Relaxed structures from a DFT study of Ni-Si divacancy in NiSi2 (Fm-3m)

They can include metastable forms and reference structures, such as a clean host or a free molecule. Learned potentials proposed many of the starting structures, and made any amorphous part.

A periodic cell (Ni31Si63), relaxed in r2SCAN:
94
Lattice="-10.7722 0 0 0 0 -10.7722 0 -10.7722 0" pbc="T T T"
Ni -5.378 -10.767 -10.767
Ni -2.687 -2.686 -10.767
Ni -10.762 -10.746 -10.746
Ni -2.666 -8.071 -10.746
Si -6.741 -9.42 -9.42
Si -4.028 -9.417 -9.417
Si -1.276 -9.356 -9.356
Si -6.732 -6.737 -9.428
Si -4.042 -6.729 -9.427
Si -9.428 -4.041 -9.428
Si -6.726 -4.034 -9.446
Si -4.038 -4.046 -9.432
Si -1.34 -4.049 -9.42
Si -9.421 -1.351 -9.427
Si -6.739 -1.346 -9.431
Si -4.021 -1.33 -9.419
Si -1.337 -1.336 -9.417
Si -9.491 -9.309 -9.31
Si -9.46 -6.77 -9.336
Si -1.23 -6.8 -9.308
Ni -2.665 -10.746 -8.071
Ni -5.382 -8.078 -8.078
Ni -8.056 -5.365 -8.146
Ni -2.701 -5.387 -8.087
Ni -10.77 -2.69 -8.078
Ni -5.377 -2.684 -8.086
Ni -8.081 -0.008 -8.088
Si -9.462 -9.336 -6.768
Si -1.228 -9.31 -6.8
Si -1.255 -6.769 -6.77
Si -6.758 -4.067 -6.751
Si -6.733 -9.428 -6.736
Si -4.042 -9.427 -6.729
Si -6.827 -6.744 -6.744
Si -4.038 -6.734 -6.734
Si -9.436 -4.136 -6.744
Si -4.045 -4.048 -6.734
Si -1.348 -4.041 -6.736
Si -6.741 -1.352 -6.734
Si -1.347 -1.351 -6.728
Si -9.426 -1.347 -6.734
Si -4.027 -1.335 -6.737
Ni -8.056 -8.146 -5.364
Ni -2.699 -8.088 -5.389
Ni -5.392 -5.394 -5.394
Ni -0.066 -5.365 -5.364
Ni -8.085 -2.701 -5.394
Ni -2.709 -2.69 -5.385
Ni -5.381 -0.017 -5.385
Ni -0.007 -0.01 -5.387
Si -6.758 -6.751 -4.066
Si -9.436 -6.744 -4.136
Si -9.443 -4.066 -4.066
Si -6.742 -4.051 -4.051
Si -9.428 -9.428 -4.041
Si -6.726 -9.445 -4.035
Si -4.038 -9.431 -4.047
Si -1.34 -9.421 -4.049
Si -4.044 -6.734 -4.049
Si -1.347 -6.737 -4.041
Si -4.048 -4.048 -4.048
Si -1.365 -4.035 -4.035
Si -9.425 -1.354 -4.048
Si -6.74 -1.357 -4.048
Si -4.038 -1.346 -4.035
Si -1.352 -1.347 -4.046
Ni -2.687 -10.767 -2.686
Ni -10.77 -8.079 -2.69
Ni -5.376 -8.085 -2.685
Ni -8.086 -5.394 -2.7
Ni -2.708 -5.385 -2.69
Ni -5.385 -2.694 -2.694
Ni -0.005 -2.685 -2.684
Ni -8.076 -0.017 -2.69
Si -9.42 -9.427 -1.351
Si -6.739 -6.734 -1.353
Si -1.346 -6.729 -1.351
Si -9.426 -4.049 -1.352
Si -6.74 -4.048 -1.357
Si -6.738 -9.432 -1.347
Si -4.022 -9.419 -1.33
Si -1.337 -9.417 -1.336
Si -9.426 -6.734 -1.346
Si -4.027 -6.737 -1.336
Si -4.037 -4.035 -1.346
Si -1.351 -4.048 -1.346
Si -9.428 -1.336 -1.336
Si -6.727 -1.346 -1.346
Si -4.037 -1.345 -1.345
Si -1.339 -1.33 -1.33
Ni -8.079 -8.088 -0.01
Ni -5.381 -5.385 -0.017
Ni -0.007 -5.39 -0.007
Ni -8.077 -2.69 -0.017

A periodic cell (Ni31Si63), relaxed in r2SCAN:
94
Lattice="-10.7722 0 0 0 0 -10.7722 0 -10.7722 0" pbc="T T T"
Si -9.382 -9.469 -9.503
Si -1.388 -6.691 -9.502
Si -6.722 -9.415 -9.432
Si -4.036 -9.43 -9.417
Si -1.369 -9.45 -9.382
Si -9.401 -6.71 -9.382
Si -6.734 -6.73 -9.417
Si -4.049 -6.745 -9.432
Si -9.421 -4.043 -9.417
Si -6.722 -4.03 -9.442
Si -4.042 -4.037 -9.427
Si -1.334 -4.03 -9.432
Si -9.436 -1.357 -9.432
Si -6.728 -1.351 -9.428
Si -4.048 -1.357 -9.443
Si -1.349 -1.344 -9.417
Ni -5.385 -8.08 -8.089
Ni -2.693 -5.386 -8.097
Ni -8.03 -5.339 -8.128
Ni -5.385 -2.693 -8.082
Ni 0.001 -2.694 -8.089
Ni -8.077 -0.002 -8.098
Ni -2.74 -0.049 -8.128
Si 0.001 -8.08 -7.959
Si -6.716 -9.414 -6.737
Si -3.957 -9.42 -6.732
Si -6.813 -6.739 -6.731
Si -4.054 -6.745 -6.737
Si -9.431 -4.122 -6.732
Si -6.745 -4.054 -6.738
Si -4.037 -4.042 -6.742
Si -1.334 -4.024 -6.737
Si -9.437 -1.363 -6.737
Si -6.734 -1.345 -6.742
Si -4.025 -1.333 -6.738
Si -1.34 -1.266 -6.732
Si -9.389 -9.462 -6.62
Si -1.381 -6.698 -6.619
Ni -5.382 -5.377 -5.393
Ni -8.069 -2.691 -5.393
Ni -2.702 -2.697 -5.393
Ni -5.388 -0.01 -5.393
Ni -8.002 -8.14 -5.317
Ni -2.768 -8.019 -5.316
Ni -0.06 -5.311 -5.316
Ni -10.711 -0.077 -5.316
Si -4.041 -9.424 -4.051
Si -1.339 -9.42 -4.137
Si -9.431 -6.74 -4.137
Si -6.729 -6.736 -4.051
Si -9.428 -4.038 -4.051
Si -6.735 -4.043 -4.06
Si -4.036 -1.344 -4.061
Si -1.343 -1.35 -4.051
Si -9.428 -9.424 -4.032
Si -6.701 -9.449 -4.01
Si -4.069 -6.711 -4.01
Si -1.343 -6.736 -4.032
Si -4.035 -4.044 -4.048
Si -1.368 -4.01 -4.01
Si -9.402 -1.378 -4.01
Si -6.735 -1.344 -4.048
Ni -5.385 -8.079 -2.663
Ni 0.001 -8.08 -2.686
Ni -8.067 -5.375 -2.708
Ni -2.704 -5.374 -2.672
Ni -5.385 -2.693 -2.703
Ni 0.001 -2.693 -2.664
Ni -8.066 -0.013 -2.673
Ni -2.704 -0.012 -2.708
Si -9.424 -9.427 -1.365
Si -4.032 -9.436 -1.35
Si -1.351 -9.432 -1.387
Si -9.419 -6.728 -1.387
Si -6.738 -6.724 -1.35
Si -1.346 -6.733 -1.365
Si -9.415 -4.047 -1.35
Si -1.355 -1.341 -1.35
Si -6.732 -9.425 -1.347
Si -4.039 -6.734 -1.346
Si -6.731 -4.04 -1.35
Si -4.044 -4.034 -1.348
Si -1.344 -4.04 -1.346
Si -6.726 -1.353 -1.348
Si -9.426 -1.347 -1.347
Si -4.039 -1.347 -1.35
Ni -8.077 -8.064 -0.024
Ni -2.694 -8.096 -0.024
Ni -10.756 -5.386 -0.024
Ni -5.379 -5.383 -0.012
Ni -8.075 -2.687 -0.012
Ni -2.696 -2.7 -0.012
Ni -5.392 -0.004 -0.012
Ni -0.015 -0.002 -0.024

A periodic cell (Ni31Si63), relaxed in r2SCAN:
94
Lattice="-10.7722 0 0 0 0 -10.7722 0 -10.7722 0" pbc="T T T"
Si -9.458 -9.502 -9.504
Si -1.421 -6.767 -9.504
Si -6.717 -9.42 -9.422
Si -3.962 -9.431 -9.433
Si -9.348 -6.657 -9.394
Si -6.725 -6.727 -9.414
Si -4.043 -6.747 -9.434
Si -9.418 -4.035 -9.414
Si -6.706 -4.015 -9.447
Si -4.041 -4.041 -9.426
Si -1.339 -4.026 -9.422
Si -9.438 -1.353 -9.435
Si -6.732 -1.351 -9.426
Si -4.036 -1.345 -9.439
Si -1.35 -1.271 -9.433
Si -10.771 -8.08 -8.083
Ni -5.384 -8.08 -8.082
Ni -2.698 -5.38 -8.082
Ni -7.997 -5.307 -8.123
Ni -10.77 -2.693 -8.082
Ni -5.384 -2.693 -8.082
Ni -8.071 -0.008 -8.082
Ni -2.771 -0.08 -8.041
Si -1.421 -9.502 -6.769
Si -9.348 -9.392 -6.659
Si -6.726 -9.412 -6.729
Si -4.043 -9.432 -6.75
Si -6.807 -6.728 -6.73
Si -4.052 -6.739 -6.741
Si -1.311 -6.658 -6.659
Si -9.419 -4.117 -6.73
Si -6.733 -4.042 -6.725
Si -4.037 -4.037 -6.737
Si -1.331 -4.035 -6.729
Si -9.431 -1.361 -6.741
Si -4.062 -1.371 -6.716
Si -1.351 -1.353 -6.75
Si -6.728 -1.346 -6.737
Ni -2.698 -8.08 -5.382
Ni -5.37 -5.378 -5.379
Ni -8.069 -2.679 -5.38
Ni -2.698 -2.694 -5.382
Ni -10.771 -0.007 -5.382
Ni -5.385 -0.007 -5.382
Ni -7.998 -8.121 -5.309
Ni -0.04 -5.307 -5.309
Si -9.419 -6.728 -4.118
Si -9.418 -9.412 -4.037
Si -6.706 -9.445 -4.018
Si -4.042 -9.424 -4.043
Si -1.339 -9.42 -4.028
Si -6.733 -6.723 -4.044
Si -4.037 -6.735 -4.039
Si -1.331 -6.727 -4.037
Si -9.414 -4.042 -4.044
Si -6.736 -4.045 -4.047
Si -4.031 -4.038 -4.04
Si -1.364 -4.016 -4.018
Si -1.343 -1.35 -4.043
Si -9.426 -1.346 -4.039
Si -6.729 -1.34 -4.04
Si -4.04 -1.349 -4.049
Ni -10.77 -8.079 -2.696
Ni -5.385 -8.079 -2.695
Ni -8.069 -5.378 -2.681
Ni -2.698 -5.38 -2.696
Ni -10.771 -2.693 -2.696
Ni -5.385 -2.693 -2.695
Ni -8.071 -0.007 -2.696
Ni -2.701 -0.01 -2.71
Si -9.438 -9.432 -1.355
Si -6.732 -9.424 -1.353
Si -9.43 -6.739 -1.363
Si -4.062 -6.714 -1.374
Si -1.351 -6.747 -1.355
Si -4.04 -4.047 -1.351
Si -1.343 -4.041 -1.352
Si -9.405 -1.371 -1.374
Si -6.738 -1.349 -1.351
Si -4.036 -9.437 -1.347
Si -1.35 -9.431 -1.273
Si -6.728 -6.735 -1.348
Si -9.426 -4.037 -1.348
Si -6.729 -4.038 -1.343
Si -4.033 -1.342 -1.343
Si -1.356 -1.345 -1.347
Ni -2.771 -8.038 -0.083
Ni -10.729 -0.08 -0.083
Ni -8.071 -8.08 -0.009
Ni -10.771 -5.38 -0.009
Ni -5.385 -5.38 -0.009
Ni -8.071 -2.694 -0.009
Ni -2.701 -2.708 -0.011
Ni -5.4 -0.009 -0.011

A periodic cell (Ni31Si63), relaxed in r2SCAN:
94
Lattice="-10.7722 0 0 0 0 -10.7722 0 -10.7722 0" pbc="T T T"
Ni -0.007 -10.765 -10.765
Ni -2.678 -8.084 -10.764
Ni -2.696 -2.696 -10.77
Ni -8.115 -8.073 -10.743
Ni -10.769 -5.419 -10.728
Si -9.502 -9.354 -9.354
Si -6.748 -9.421 -9.421
Si -4.04 -9.427 -9.427
Si -6.738 -6.729 -9.431
Si -4.036 -6.737 -9.418
Si -4.021 -4.054 -9.412
Si -9.414 -4.045 -9.421
Si -6.722 -4.026 -9.44
Si -1.349 -4.05 -9.417
Si -9.434 -1.361 -9.408
Si -1.342 -1.363 -9.412
Si -6.75 -1.333 -9.421
Si -4.032 -1.334 -9.427
Si -1.27 -9.342 -9.342
Si -1.291 -6.808 -9.348
Si -9.513 -6.804 -9.171
Ni -2.678 -10.764 -8.083
Ni -8.116 -10.742 -8.073
Ni -5.398 -8.081 -8.081
Ni -8.016 -5.338 -8.128
Ni -5.375 -2.677 -8.081
Ni -2.658 -5.418 -8.048
Ni -10.769 -2.738 -8.048
Si -1.29 -9.348 -6.809
Si -9.512 -9.171 -6.803
Si -6.738 -9.43 -6.729
Si -4.036 -9.418 -6.737
Ni -9.554 -6.733 -6.733
Si -6.824 -6.733 -6.733
Si -4.061 -6.733 -6.733
Si -1.079 -6.734 -6.734
Si -9.513 -4.295 -6.663
Si -1.29 -4.118 -6.658
Si -6.738 -4.036 -6.737
Si -4.036 -4.048 -6.729
Si -9.435 -1.347 -6.733
Si -6.768 -1.347 -6.733
Si -4.018 -1.347 -6.733
Si -1.337 -1.347 -6.733
Ni -10.77 -10.728 -5.419
Ni -2.658 -8.048 -5.418
Ni -5.398 -5.386 -5.385
Ni -8.115 -2.724 -5.393
Ni -2.678 -2.703 -5.383
Ni -5.375 -0.017 -5.386
Ni -8.015 -8.128 -5.338
Si -9.512 -6.663 -4.294
Si -4.021 -9.412 -4.054
Si -1.29 -6.658 -4.118
Si -9.501 -4.112 -4.112
Si -1.27 -4.125 -4.125
Si -9.435 -1.333 -4.059
Si -1.342 -1.331 -4.054
Si -9.415 -9.421 -4.045
Si -6.722 -9.44 -4.026
Si -1.349 -9.417 -4.049
Si -6.738 -6.737 -4.035
Si -4.036 -6.729 -4.048
Si -6.749 -4.045 -4.045
Si -4.04 -4.04 -4.04
Si -6.75 -1.361 -4.046
Si -4.032 -1.36 -4.04
Ni -2.696 -10.77 -2.696
Ni -5.375 -8.081 -2.677
Ni -10.769 -8.047 -2.738
Ni -8.115 -5.393 -2.723
Ni -2.678 -5.383 -2.702
Ni -5.394 -2.695 -2.695
Ni -0.007 -2.702 -2.702
Ni -8.084 -0.007 -2.687
Si -9.434 -9.407 -1.361
Si -1.342 -9.412 -1.363
Si -6.75 -4.046 -1.361
Si -4.032 -4.04 -1.36
Si -6.75 -9.421 -1.333
Si -4.032 -9.427 -1.334
Si -9.435 -6.733 -1.347
Si -6.767 -6.733 -1.347
Si -4.017 -6.733 -1.347
Si -1.337 -6.733 -1.347
Si -9.435 -4.059 -1.333
Si -1.342 -4.055 -1.331
Si -9.43 -1.347 -1.347
Si -6.739 -1.347 -1.347
Si -4.044 -1.347 -1.347
Si -1.353 -1.347 -1.347
Ni -5.375 -5.386 -0.016
Ni -8.083 -2.687 -0.007
Ni -5.394 0.001 0.001

A periodic cell (Ni31Si63), relaxed in r2SCAN:
94
Lattice="-10.7722 0 0 0 0 -10.7722 0 -10.7722 0" pbc="T T T"
Si -9.382 -9.488 -9.47
Si -1.369 -9.367 -9.451
Si -9.389 -6.605 -9.462
Si -6.722 -9.418 -9.415
Si -4.036 -9.402 -9.431
Si -6.716 -6.723 -9.415
Si -3.957 -6.717 -9.421
Si -1.339 -4.122 -9.42
Si -9.427 -4.018 -9.424
Si -6.701 -3.995 -9.45
Si -4.041 -4.037 -9.424
Si -9.425 -1.351 -9.427
Si -1.351 -1.372 -9.433
Si -6.732 -1.332 -9.426
Si -4.032 -1.335 -9.437
Ni -5.385 -8.074 -8.081
Si -10.771 -7.945 -8.08
Ni -8.002 -5.302 -8.141
Ni 0.001 -2.671 -8.08
Ni -5.385 -2.648 -8.081
Ni -8.077 -0.009 -8.065
Ni -2.693 -0.009 -8.097
Ni -2.768 -5.302 -8.019
Si -1.388 -9.488 -6.691
Si -9.401 -9.368 -6.71
Si -6.734 -9.403 -6.73
Si -4.048 -9.417 -6.745
Si -6.813 -6.717 -6.74
Si -4.054 -6.723 -6.745
Si -1.38 -6.605 -6.698
Si -9.431 -4.122 -6.741
Si -6.729 -4.036 -6.737
Si -4.069 -3.996 -6.712
Si -1.343 -4.018 -6.736
Si -9.419 -1.372 -6.728
Si -1.346 -1.35 -6.734
Si -6.738 -1.336 -6.724
Si -4.039 -1.331 -6.736
Ni -5.378 -10.769 -5.383
Ni -2.693 -8.083 -5.386
Ni -5.382 -5.378 -5.378
Ni -8.067 -2.693 -5.376
Ni -2.705 -2.658 -5.375
Ni -10.756 -0.009 -5.386
Ni -8.03 -8.114 -5.34
Ni -0.059 -5.302 -5.311
Si -9.43 -6.717 -4.122
Si -6.746 -6.723 -4.055
Si -9.421 -9.402 -4.044
Si -6.722 -9.427 -4.031
Si -4.042 -9.413 -4.037
Si -1.334 -9.418 -4.031
Si -4.037 -6.727 -4.042
Si -1.333 -6.722 -4.025
Si -9.427 -4.036 -4.038
Si -6.735 -4.046 -4.044
Si -4.035 -4.033 -4.044
Si -1.368 -3.995 -4.011
Si -9.415 -1.336 -4.047
Si -6.731 -1.335 -4.041
Si -4.045 -1.333 -4.035
Si -1.345 -1.332 -4.041
Ni -8.074 -10.769 -2.688
Ni -2.696 -10.769 -2.701
Ni -10.771 -8.074 -2.694
Ni -5.385 -8.067 -2.694
Ni -8.069 -5.379 -2.691
Ni -2.701 -5.378 -2.697
Ni -5.385 -2.688 -2.694
Ni 0.001 -2.649 -2.695
Si -9.436 -9.418 -1.358
Si -6.728 -9.413 -1.351
Si -4.048 -9.427 -1.357
Si -9.437 -6.722 -1.363
Si -9.402 -3.996 -1.378
Si -6.726 -1.333 -1.354
Si -1.349 -9.403 -1.345
Si -6.733 -6.728 -1.346
Si -4.025 -6.723 -1.334
Si -1.339 -6.717 -1.266
Si -6.735 -4.034 -1.344
Si -4.036 -4.046 -1.345
Si -1.343 -4.036 -1.35
Si -9.426 -1.332 -1.348
Si -4.039 -1.335 -1.348
Si -1.355 -1.336 -1.341
Ni -10.711 -5.302 -0.077
Ni -5.392 -10.769 -0.005
Ni -8.078 -8.083 -0.002
Ni -2.74 -8.113 -0.049
Ni -5.388 -5.378 -0.01
Ni -8.066 -2.658 -0.014
Ni -2.704 -2.693 -0.012
Ni -0.015 -0.009 -0.003
